Relaxed surfaces of CaPtGe (Pnma)

Miller indices refer to the conventional cell with roughly a = 7.2 Å, b = 4.4 Å, c = 7.6 Å. A slab's termination, or an adsorbate's site, needn't be the most stable one. Unless it was free, the lattice is the bulk crystal's, which may come from another functional.

A (212) slab (20 Ca, 20 Ge and 20 Pt atoms), relaxed in r2SCAN:
60
Lattice="10.3242 0 0 4.991 10.2325 0 0 0 25.9872" pbc="T T F"
Ca 0.933 1.267 7.806
Pt 13.986 9.074 7.935
Ge 8.052 1.065 8.104
Ca 3.9 6.037 8.194
Ge 5.977 8.478 8.329
Ge 3.882 0.746 8.528
Pt 6.766 6.17 8.584
Ca 6.036 3.166 8.784
Pt 3.095 3.002 9.153
Ca 8.997 7.966 9.172
Ge 12.13 7.976 9.195
Pt 6.103 0.087 9.386
Pt 9.159 2.569 9.709
Ca 11.206 4.968 9.889
Ge 8.126 4.828 10.13
Pt 6.977 9.831 10.324
Ca 14.335 9.832 10.581
Ge 1.144 2.014 10.68
Ge 3.858 4.497 10.952
Ca 5.992 6.873 11.208
Pt 13.28 6.851 11.214
Ge 7.192 1.586 11.308
Ca 4.1 1.451 11.597
Pt 6.187 3.887 11.828
Pt 9.112 6.349 11.874
Ca 11.192 8.825 12.075
Ge 8.12 8.682 12.334
Pt 1.99 3.414 12.634
Ca 9.282 3.39 12.627
Ge 11.467 5.829 12.801
Ge 14.172 8.219 13.186
Ca 1.042 0.426 13.36
Pt 8.334 0.402 13.353
Ge 7.195 5.366 13.653
Ca 4.123 5.223 13.912
Pt 6.203 7.699 14.113
Pt 9.129 10.161 14.159
Ca 6.224 2.364 14.39
Ge 3.132 2.23 14.679
Ca 9.324 7.175 14.779
Pt 12.36 7.197 14.773
Ge 11.457 9.551 15.035
Ge 9.181 1.802 15.307
Ca 11.304 4.216 15.407
Pt 8.338 4.217 15.663
Ge 7.189 9.22 15.857
Ca 14.434 9.08 16.098
Pt 1.165 1.247 16.278
Pt 4.221 3.729 16.601
Pt 7.23 0.814 16.835
Ge 3.185 6.072 16.792
Ca 6.318 6.082 16.815
Ca 4.288 0.65 17.203
Pt 8.549 7.878 17.403
Ge 6.442 3.07 17.459
Ge 9.338 5.57 17.658
Ca 11.415 8.011 17.794
Ge 2.272 2.751 17.883
Pt 11.653 4.974 18.052
Ca 9.392 2.549 18.181

A (120) slab (20 Ca, 20 Ge and 20 Pt atoms), relaxed in r2SCAN:
60
Lattice="7.4202 0 0 0 15.0212 0 0 0 26.853" pbc="T T F"
Ge 3.249 0.575 7.924
Pt 0.996 1.521 8.02
Ca 6.17 14.761 8.099
Pt 2.742 13.321 8.792
Ge 0.513 12.262 8.879
Ca 2.289 3.743 9.167
Ca 4.938 11.355 9.176
Ge 6.753 2.527 9.503
Pt 0.932 9.995 9.831
Pt 4.473 1.678 9.852
Ge 3.147 8.881 9.87
Ca 6.129 7.968 10.164
Ca 1.385 0.255 10.471
Ge 4.294 14.177 10.623
Pt 2.926 6.538 10.772
Ge 0.638 5.637 10.905
Pt 6.629 13.253 10.919
Ca 5.184 4.501 11.26
Ca 2.276 11.902 11.47
Pt 0.659 3.082 11.661
Ge 6.792 10.725 11.679
Ge 3.09 2.266 11.941
Pt 4.434 9.835 11.945
Ca 5.921 1.04 12.412
Ca 1.441 8.47 12.446
Ge 4.359 7.285 12.705
Pt 6.766 6.417 12.938
Pt 3.048 14.61 12.859
Ge 0.584 13.796 13.092
Ca 2.276 5.002 13.426
Ca 5.144 12.618 13.427
Ge 6.837 3.825 13.761
Pt 0.654 11.203 13.915
Pt 4.372 3.01 13.994
Ge 3.061 10.335 14.148
Ca 1.499 1.559 14.441
Ca 5.979 9.15 14.407
Ge 4.33 0.333 14.912
Pt 2.986 7.785 14.908
Ge 0.628 6.896 15.174
Pt 6.761 14.538 15.192
Ca 5.144 5.719 15.383
Ca 2.237 13.119 15.593
Pt 0.791 4.367 15.934
Ge 6.782 11.984 15.948
Pt 4.494 11.082 16.081
Ge 3.126 3.444 16.23
Ca 6.036 2.344 16.382
Ca 1.291 9.652 16.689
Pt 2.947 0.921 17.001
Pt 6.488 7.626 17.022
Ge 4.273 8.74 16.983
Ge 0.667 0.073 17.35
Ca 2.482 6.265 17.677
Ca 5.131 13.877 17.686
Ge 6.907 5.359 17.974
Pt 4.678 4.299 18.061
Pt 6.424 1.079 18.833
Ca 1.25 2.859 18.754
Ge 4.172 2.024 18.929

A (113) slab (20 Ca, 20 Ge and 20 Pt atoms), relaxed in r2SCAN with the first 21 atoms held:
60
Lattice="8.4291 0 0 -1.4813 13.5085 0 0 0 25.1545" pbc="T T F"
Ca 7.151 5.145 11.326
Pt 7.161 2.111 11.444
Ge 4.417 13.389 11.357
Ge 1.79 6.199 11.644
Ca 1.779 3.138 11.698
Pt 2.843 8.538 11.66
Ca 5.169 10.37 12.331
Pt 4.104 4.971 12.369
Ge 5.158 7.31 12.385
Pt -0.213 11.397 12.584
Ge 2.531 0.12 12.671
Ca -0.203 8.363 12.703
Ca 4.835 2.001 13.392
Ge 2.101 10.244 13.424
Pt 3.364 12.476 13.511
Ge 7.903 3.055 13.711
Pt 0.527 5.394 13.726
Ca 6.411 13.503 13.764
Pt 1.788 1.827 14.436
Ca 2.853 7.226 14.398
Ge 2.842 4.165 14.452
Ca 6.32 9.394 7.632
Ge 6.265 12.425 7.58
Pt 0.6 1.017 7.857
Ca 2.76 3.214 8.171
Ge 2.873 0.165 8.313
Pt -0.011 11.615 8.372
Ca 5.864 1.084 8.52
Ge 7.264 6.427 8.463
Pt 6.091 4.227 8.748
Ge -0.175 2.958 9.194
Ca 1.092 8.321 9.154
Pt 0.946 5.276 9.462
Ca 4.095 6.272 9.608
Ge 4.12 9.28 9.62
Pt 5.113 11.589 9.636
Pt 6.438 8.098 10.257
Ge -0.926 10.419 10.33
Ca -0.997 13.5 10.434
Ca 2.139 11.5 10.532
Pt 3.63 1.023 10.584
Ge 4.791 3.264 10.594
Ca 5.999 5.26 14.582
Pt 5.789 8.381 14.598
Ge 7.073 10.554 14.766
Pt 0.839 9.322 15.331
Ca 1.011 12.355 15.451
Ge -0.066 7.045 15.646
Ge 4.053 13.335 15.802
Pt 6.805 2.043 15.874
Ca 3.927 10.305 15.902
Pt 6.327 12.36 16.301
Ge 0.586 1.038 16.541
Pt 3.942 5.05 16.535
Ca 0.632 4.177 16.564
Ca 3.658 2.013 16.811
Ge 4.729 7.442 16.77
Pt 6.719 6.141 17.193
Ge 5.954 3.82 17.362
Ca 7.193 9.225 17.427

A (201) slab (16 Ca, 16 Ge and 16 Pt atoms), relaxed in r2SCAN:
48
Lattice="4.4183 0 0 0 16.4854 0 0 0 27.8652" pbc="T T F"
Ge 3.314 13.788 7.924
Pt 1.105 14.832 7.968
Ca 3.314 0.431 8.124
Ca 3.314 8.327 8.378
Pt 3.314 11.391 8.572
Ge 1.105 10.22 8.863
Ge 3.314 3.244 9.372
Pt 1.105 2.145 9.732
Ca 1.105 5.287 9.796
Ca 1.105 12.991 10.141
Ge 1.105 16.112 10.102
Pt 1.105 8.198 10.488
Pt 3.314 15.033 10.86
Ca 3.314 10.281 11.241
Ge 3.314 7.098 11.257
Pt 3.314 4.546 11.704
Ca 3.314 1.293 11.767
Ge 1.105 3.324 12.216
Ge 3.314 13.149 12.545
Pt 1.105 11.904 12.933
Ge 1.105 9.333 13.06
Ca 1.105 15.235 13.07
Ca 1.105 6.227 13.264
Pt 3.314 8.222 13.751
Pt 1.105 1.583 14.114
Ca 3.314 3.578 14.601
Ge 3.314 0.473 14.805
Ca 3.314 11.056 14.795
Pt 3.314 14.387 14.932
Ge 1.105 13.142 15.32
Ge 3.314 6.482 15.649
Ca 1.105 8.513 16.099
Pt 1.105 5.259 16.162
Ge 1.105 2.708 16.608
Ca 1.105 16.01 16.624
Pt 1.105 11.258 17.005
Pt 3.314 1.607 17.377
Ca 3.314 13.3 17.725
Ge 3.314 10.179 17.763
Ca 3.314 4.519 18.069
Pt 3.314 7.661 18.133
Ge 1.105 6.562 18.493
Ge 3.314 16.071 19.002
Pt 1.105 14.899 19.293
Ca 1.105 1.479 19.487
Ca 1.105 9.375 19.741
Pt 3.314 11.459 19.897
Ge 1.105 12.503 19.941
